Relaxed crystal structures

CoNi4 (I4/m), relaxed in r2SCAN:
{"group": "I4/m", "cell": {"a": 5.496, "c": 3.491}, "sites": [["Co", "2a", 0, 0, 0], ["Ni", "8h", 0.2009, 0.3977, 0]]}

CoNi (I41/amd), relaxed in r2SCAN:
{"group": "I4_1/amd", "origin": 1, "cell": {"a": 3.559, "c": 6.71}, "sites": [["Co", "4a", 0, 0, 0], ["Ni", "4b", 0, 0, 0.5]]}

CoNi2Pt (P4/mmm), relaxed in r2SCAN:
{"group": "P4/mmm", "cell": {"a": 3.624, "c": 3.658}, "sites": [["Co", "1a", 0, 0, 0], ["Pt", "1c", 0.5, 0.5, 0], ["Ni", "2e", 0, 0.5, 0.5]]}

CoNi2 (I4/mmm), relaxed in r2SCAN:
{"group": "I4/mmm", "cell": {"a": 2.448, "c": 10.573}, "sites": [["Co", "2a", 0, 0, 0], ["Ni", "4e", 0, 0, 0.3338]]}

CoNi2 (Cmcm), relaxed in r2SCAN:
{"group": "Cmcm", "cell": {"a": 2.448, "b": 12.94, "c": 4.005}, "sites": [["Co", "4c", 0, 0.0533, 0.25], ["Ni", "4c", 0, 0.3873, 0.25], ["Ni", "4c", 0, 0.7207, 0.25]]}
